Relaxed structures from a DFT study of SiH3Cl adsorbed on Co/Si-terminated CoSi2(110)

They can include metastable forms and reference structures, such as a clean host or a free molecule. Learned potentials proposed many of the starting structures, and made any amorphous part.

A slab (ClCo30H3Si61), relaxed in rev-vdW-DF2 with the first 54 atoms held:
95
Lattice="11.3475 0 0 -3.7825 10.6985 0 0 0 25" pbc="T T F"
Co 0 0 6
Si 6.935 0.446 6
Si 9.456 1.337 6
Co 5.043 1.783 6
Si 0.63 2.229 6
Si 3.152 3.12 6
Co -1.261 3.566 6
Si 5.674 4.012 6
Si 8.195 4.904 6
Co 3.783 5.349 6
Si -0.63 5.795 6
Si 1.891 6.687 6
Co -2.522 7.132 6
Si 4.413 7.578 6
Si 6.935 8.47 6
Co 2.522 8.915 6
Si -1.891 9.361 6
Si 0.63 10.253 6
Si 1.261 0.446 7.891
Co 8.195 0.892 7.891
Si 3.783 1.337 7.891
Si 6.304 2.229 7.891
Co 1.891 2.675 7.891
Si 8.826 3.12 7.891
Si 0 4.012 7.891
Co 6.935 4.458 7.891
Si 2.522 4.904 7.891
Si 5.043 5.795 7.891
Co 0.63 6.241 7.891
Si 7.565 6.687 7.891
Si -1.261 7.578 7.891
Co 5.674 8.024 7.891
Si 1.261 8.47 7.891
Si 3.782 9.361 7.891
Co -0.63 9.807 7.891
Si 6.304 10.253 7.891
Co 0 0 9.783
Si 6.935 0.446 9.783
Si 9.456 1.337 9.783
Co 5.043 1.783 9.783
Si 0.63 2.229 9.783
Si 3.152 3.12 9.783
Co -1.261 3.566 9.783
Si 5.674 4.012 9.783
Si 8.195 4.904 9.783
Co 3.783 5.349 9.783
Si -0.63 5.795 9.783
Si 1.891 6.687 9.783
Co -2.522 7.132 9.783
Si 4.413 7.578 9.783
Si 6.935 8.47 9.783
Co 2.522 8.915 9.783
Si -1.891 9.361 9.783
Si 0.63 10.253 9.783
Co 8.181 0.897 11.613
Co 1.906 2.667 11.639
Co 6.93 4.443 11.612
Co 5.673 8.026 11.625
Co -0.624 9.821 11.645
Si 1.247 0.443 11.698
Si 8.831 3.118 11.697
Si -0.001 3.993 11.688
Si 2.539 4.898 11.691
Si 5.042 5.793 11.692
Co 0.63 6.241 11.69
Si 7.565 6.676 11.688
Si -1.275 7.592 11.687
Si 1.27 8.481 11.689
Si 3.776 9.364 11.694
Si 6.303 10.264 11.694
Si 3.822 1.353 11.75
Si 6.271 2.215 11.754
Si 0.64 2.237 13.544
Si 3.12 3.132 13.536
Si 5.744 4.05 13.548
Si -0.715 5.762 13.48
Si 1.976 6.714 13.488
Si 6.897 8.468 13.541
Si -1.904 9.361 13.537
Si 0.624 10.228 13.523
Co 11.337 0.007 13.565
Si 7.017 0.461 13.564
Si 9.398 1.303 13.567
Co 10.082 3.542 13.559
Si 8.149 4.879 13.568
Co 3.807 5.336 13.565
Co 8.805 7.135 13.552
Si 4.447 7.592 13.552
Co 2.53 8.939 13.566
Co 5.048 1.79 13.7
Cl 4.921 1.666 16.228
H 7.728 2.434 16.373
H 6.122 4.258 16.81
Si 6.471 2.836 17.049
H 6.471 2.505 18.498

A slab (ClCo30H3Si61), relaxed in rev-vdW-DF2 with the first 54 atoms held:
95
Lattice="11.3475 0 0 -3.7825 10.6985 0 0 0 25" pbc="T T F"
Co 0 0 6
Si 6.935 0.446 6
Si 9.456 1.337 6
Co 5.043 1.783 6
Si 0.63 2.229 6
Si 3.152 3.12 6
Co -1.261 3.566 6
Si 5.674 4.012 6
Si 8.195 4.904 6
Co 3.783 5.349 6
Si -0.63 5.795 6
Si 1.891 6.687 6
Co -2.522 7.132 6
Si 4.413 7.578 6
Si 6.935 8.47 6
Co 2.522 8.915 6
Si -1.891 9.361 6
Si 0.63 10.253 6
Si 1.261 0.446 7.891
Co 8.195 0.892 7.891
Si 3.783 1.337 7.891
Si 6.304 2.229 7.891
Co 1.891 2.675 7.891
Si 8.826 3.12 7.891
Si 0 4.012 7.891
Co 6.935 4.458 7.891
Si 2.522 4.904 7.891
Si 5.043 5.795 7.891
Co 0.63 6.241 7.891
Si 7.565 6.687 7.891
Si -1.261 7.578 7.891
Co 5.674 8.024 7.891
Si 1.261 8.47 7.891
Si 3.782 9.361 7.891
Co -0.63 9.807 7.891
Si 6.304 10.253 7.891
Co 0 0 9.783
Si 6.935 0.446 9.783
Si 9.456 1.337 9.783
Co 5.043 1.783 9.783
Si 0.63 2.229 9.783
Si 3.152 3.12 9.783
Co -1.261 3.566 9.783
Si 5.674 4.012 9.783
Si 8.195 4.904 9.783
Co 3.783 5.349 9.783
Si -0.63 5.795 9.783
Si 1.891 6.687 9.783
Co -2.522 7.132 9.783
Si 4.413 7.578 9.783
Si 6.935 8.47 9.783
Co 2.522 8.915 9.783
Si -1.891 9.361 9.783
Si 0.63 10.253 9.783
Co 8.166 0.89 11.62
Co 1.907 2.672 11.598
Co 0.61 6.228 11.629
Co -0.635 9.839 11.643
Si 1.24 0.466 11.715
Si 3.805 1.35 11.707
Si 6.275 2.205 11.712
Si 8.855 3.089 11.709
Si 0.007 3.984 11.703
Co 6.942 4.438 11.714
Si 2.524 4.905 11.68
Si 5.042 5.809 11.668
Si 7.582 6.683 11.695
Si -1.265 7.6 11.692
Co 5.697 8.038 11.683
Si 1.25 8.458 11.66
Si 3.763 9.363 11.686
Si 6.299 10.293 11.705
Si 5.575 3.978 13.472
Si 8.311 4.909 13.501
Co 3.773 5.36 13.538
Si 1.862 6.695 13.525
Si 4.34 7.575 13.482
Si 7.017 8.538 13.504
Co 2.478 8.924 13.533
Co -0.027 0.094 13.583
Si 6.962 0.433 13.578
Si 9.311 1.282 13.607
Si 0.795 2.289 13.61
Si 3.085 3.141 13.56
Co -1.21 3.478 13.578
Si -0.601 5.755 13.553
Co -2.495 7.144 13.556
Si -1.871 9.41 13.579
Si 0.585 10.21 13.57
Co 5.033 1.794 13.692
H 4.159 0.861 14.649
Si 5.917 2.224 15.786
H 7.18 3.022 15.918
H 6.138 0.959 16.558
Cl 4.507 3.295 16.932

A slab (ClCo30H3Si61), relaxed in rev-vdW-DF2 with the first 54 atoms held:
95
Lattice="11.3475 0 0 -3.7825 10.6985 0 0 0 25" pbc="T T F"
Co 0 0 6
Si 6.935 0.446 6
Si 9.456 1.337 6
Co 5.043 1.783 6
Si 0.63 2.229 6
Si 3.152 3.12 6
Co -1.261 3.566 6
Si 5.674 4.012 6
Si 8.195 4.904 6
Co 3.783 5.349 6
Si -0.63 5.795 6
Si 1.891 6.687 6
Co -2.522 7.132 6
Si 4.413 7.578 6
Si 6.935 8.47 6
Co 2.522 8.915 6
Si -1.891 9.361 6
Si 0.63 10.253 6
Si 1.261 0.446 7.891
Co 8.195 0.892 7.891
Si 3.783 1.337 7.891
Si 6.304 2.229 7.891
Co 1.891 2.675 7.891
Si 8.826 3.12 7.891
Si 0 4.012 7.891
Co 6.935 4.458 7.891
Si 2.522 4.904 7.891
Si 5.043 5.795 7.891
Co 0.63 6.241 7.891
Si 7.565 6.687 7.891
Si -1.261 7.578 7.891
Co 5.674 8.024 7.891
Si 1.261 8.47 7.891
Si 3.782 9.361 7.891
Co -0.63 9.807 7.891
Si 6.304 10.253 7.891
Co 0 0 9.783
Si 6.935 0.446 9.783
Si 9.456 1.337 9.783
Co 5.043 1.783 9.783
Si 0.63 2.229 9.783
Si 3.152 3.12 9.783
Co -1.261 3.566 9.783
Si 5.674 4.012 9.783
Si 8.195 4.904 9.783
Co 3.783 5.349 9.783
Si -0.63 5.795 9.783
Si 1.891 6.687 9.783
Co -2.522 7.132 9.783
Si 4.413 7.578 9.783
Si 6.935 8.47 9.783
Co 2.522 8.915 9.783
Si -1.891 9.361 9.783
Si 0.63 10.253 9.783
Co 1.905 2.668 11.607
Co 0.631 6.241 11.616
Co -0.626 9.822 11.607
Si 1.259 0.447 11.696
Co 8.181 0.896 11.664
Si 6.267 2.214 11.738
Si 8.84 3.123 11.69
Si 0.007 4.004 11.69
Co 6.926 4.446 11.672
Si 2.524 4.902 11.691
Si 5.029 5.791 11.689
Si 7.578 6.681 11.685
Si -1.259 7.59 11.687
Co 5.674 8.024 11.688
Si 1.261 8.472 11.691
Si 3.765 9.359 11.691
Si 6.311 10.265 11.687
Si 3.814 1.348 11.754
Si 6.922 0.424 13.513
Si 9.495 1.345 13.512
Si 5.634 4.02 13.502
Si 8.256 4.922 13.504
Si -0.578 5.807 13.55
Si 4.333 7.554 13.495
Si 7.014 8.499 13.487
Co 0.015 0.016 13.56
Si 0.7 2.259 13.572
Si 3.06 3.113 13.558
Co -1.24 3.563 13.558
Co 3.765 5.334 13.567
Si 1.842 6.67 13.55
Co -2.498 7.139 13.551
Co 2.496 8.921 13.569
Si -1.828 9.389 13.575
Si 0.553 10.199 13.556
Co 5.039 1.78 13.695
Cl 4.847 1.716 16.223
H 7.74 1.5 16.465
H 6.862 3.801 16.46
Si 6.686 2.417 16.968
H 6.555 2.372 18.448

A slab (ClCo30H3Si61), relaxed in rev-vdW-DF2 with the first 54 atoms held:
95
Lattice="11.3475 0 0 -3.7825 10.6985 0 0 0 25" pbc="T T F"
Co 0 0 6
Si 6.935 0.446 6
Si 9.456 1.337 6
Co 5.043 1.783 6
Si 0.63 2.229 6
Si 3.152 3.12 6
Co -1.261 3.566 6
Si 5.674 4.012 6
Si 8.195 4.904 6
Co 3.783 5.349 6
Si -0.63 5.795 6
Si 1.891 6.687 6
Co -2.522 7.132 6
Si 4.413 7.578 6
Si 6.935 8.47 6
Co 2.522 8.915 6
Si -1.891 9.361 6
Si 0.63 10.253 6
Si 1.261 0.446 7.891
Co 8.195 0.892 7.891
Si 3.783 1.337 7.891
Si 6.304 2.229 7.891
Co 1.891 2.675 7.891
Si 8.826 3.12 7.891
Si 0 4.012 7.891
Co 6.935 4.458 7.891
Si 2.522 4.904 7.891
Si 5.043 5.795 7.891
Co 0.63 6.241 7.891
Si 7.565 6.687 7.891
Si -1.261 7.578 7.891
Co 5.674 8.024 7.891
Si 1.261 8.47 7.891
Si 3.782 9.361 7.891
Co -0.63 9.807 7.891
Si 6.304 10.253 7.891
Co 0 0 9.783
Si 6.935 0.446 9.783
Si 9.456 1.337 9.783
Co 5.043 1.783 9.783
Si 0.63 2.229 9.783
Si 3.152 3.12 9.783
Co -1.261 3.566 9.783
Si 5.674 4.012 9.783
Si 8.195 4.904 9.783
Co 3.783 5.349 9.783
Si -0.63 5.795 9.783
Si 1.891 6.687 9.783
Co -2.522 7.132 9.783
Si 4.413 7.578 9.783
Si 6.935 8.47 9.783
Co 2.522 8.915 9.783
Si -1.891 9.361 9.783
Si 0.63 10.253 9.783
Co 8.19 0.877 11.607
Co 6.934 4.457 11.616
Co 5.66 8.031 11.607
Si 1.254 0.434 11.687
Si 3.799 1.339 11.691
Si 6.303 2.226 11.691
Co 1.891 2.675 11.689
Si 8.824 3.109 11.688
Si -0.013 4.018 11.685
Si 2.536 4.908 11.689
Si 5.041 5.797 11.691
Co 0.638 6.253 11.671
Si 7.559 6.694 11.69
Si -1.275 7.575 11.69
Si 1.299 8.485 11.738
Co -0.617 9.803 11.663
Si 6.306 10.251 11.696
Si 3.751 9.351 11.754
Si 0.549 2.199 13.486
Si 3.233 3.146 13.494
Si 8.143 4.892 13.549
Si -0.689 5.777 13.506
Si 1.93 6.679 13.503
Si -1.93 9.354 13.512
Si 0.642 10.275 13.513
Si 7.012 0.5 13.556
Si 9.393 1.309 13.575
Co 5.069 1.777 13.569
Co 10.063 3.56 13.551
Si 5.723 4.029 13.55
Co 3.8 5.366 13.567
Co 8.806 7.136 13.558
Si 4.504 7.586 13.559
Si 6.865 8.439 13.572
Co 7.55 10.682 13.56
Co 2.526 8.919 13.695
Cl 2.714 8.985 16.224
H 0.706 6.894 16.469
H -0.179 9.192 16.463
Si 0.878 8.281 16.972
H 1.004 8.331 18.452

A slab (ClCo30H3Si61), relaxed in rev-vdW-DF2 with the first 54 atoms held:
95
Lattice="11.3475 0 0 -3.7825 10.6985 0 0 0 25" pbc="T T F"
Co 0 0 6
Si 6.935 0.446 6
Si 9.456 1.337 6
Co 5.043 1.783 6
Si 0.63 2.229 6
Si 3.152 3.12 6
Co -1.261 3.566 6
Si 5.674 4.012 6
Si 8.195 4.904 6
Co 3.783 5.349 6
Si -0.63 5.795 6
Si 1.891 6.687 6
Co -2.522 7.132 6
Si 4.413 7.578 6
Si 6.935 8.47 6
Co 2.522 8.915 6
Si -1.891 9.361 6
Si 0.63 10.253 6
Si 1.261 0.446 7.891
Co 8.195 0.892 7.891
Si 3.783 1.337 7.891
Si 6.304 2.229 7.891
Co 1.891 2.675 7.891
Si 8.826 3.12 7.891
Si 0 4.012 7.891
Co 6.935 4.458 7.891
Si 2.522 4.904 7.891
Si 5.043 5.795 7.891
Co 0.63 6.241 7.891
Si 7.565 6.687 7.891
Si -1.261 7.578 7.891
Co 5.674 8.024 7.891
Si 1.261 8.47 7.891
Si 3.782 9.361 7.891
Co -0.63 9.807 7.891
Si 6.304 10.253 7.891
Co 0 0 9.783
Si 6.935 0.446 9.783
Si 9.456 1.337 9.783
Co 5.043 1.783 9.783
Si 0.63 2.229 9.783
Si 3.152 3.12 9.783
Co -1.261 3.566 9.783
Si 5.674 4.012 9.783
Si 8.195 4.904 9.783
Co 3.783 5.349 9.783
Si -0.63 5.795 9.783
Si 1.891 6.687 9.783
Co -2.522 7.132 9.783
Si 4.413 7.578 9.783
Si 6.935 8.47 9.783
Co 2.522 8.915 9.783
Si -1.891 9.361 9.783
Si 0.63 10.253 9.783
Co 8.193 0.899 11.602
Co 6.922 4.429 11.626
Si 5.054 5.812 11.648
Co 5.691 8.028 11.606
Si 1.237 0.441 11.699
Si 3.812 1.339 11.687
Si 6.291 2.22 11.704
Si 8.826 3.116 11.705
Si -0.017 4.012 11.697
Si 2.525 4.93 11.671
Co 0.613 6.242 11.664
Si 7.569 6.666 11.694
Si -1.281 7.573 11.698
Si 1.279 8.452 11.668
Si 3.791 9.362 11.674
Co -0.626 9.819 11.727
Si 6.293 10.26 11.69
Co 1.913 2.676 11.764
Si 0.768 10.284 13.444
Si 0.492 2.184 13.47
Si 3.298 3.188 13.466
Co 3.835 5.369 13.518
Si -0.666 5.777 13.515
Si 1.958 6.691 13.497
Si 4.469 7.6 13.535
Co 2.552 8.911 13.541
Si -2.003 9.324 13.485
Si 7.037 0.422 13.557
Si 9.356 1.311 13.597
Co 10.046 3.568 13.574
Si 5.751 4.098 13.61
Si 8.108 4.885 13.576
Co 8.802 7.11 13.571
Si 6.865 8.434 13.562
Co 7.508 10.682 13.565
Co 5.074 1.764 13.692
H 5.97 2.726 14.617
Si 4.021 1.308 15.659
H 3.163 0.088 15.866
Cl 2.554 2.834 16.165
H 4.942 1.357 16.836
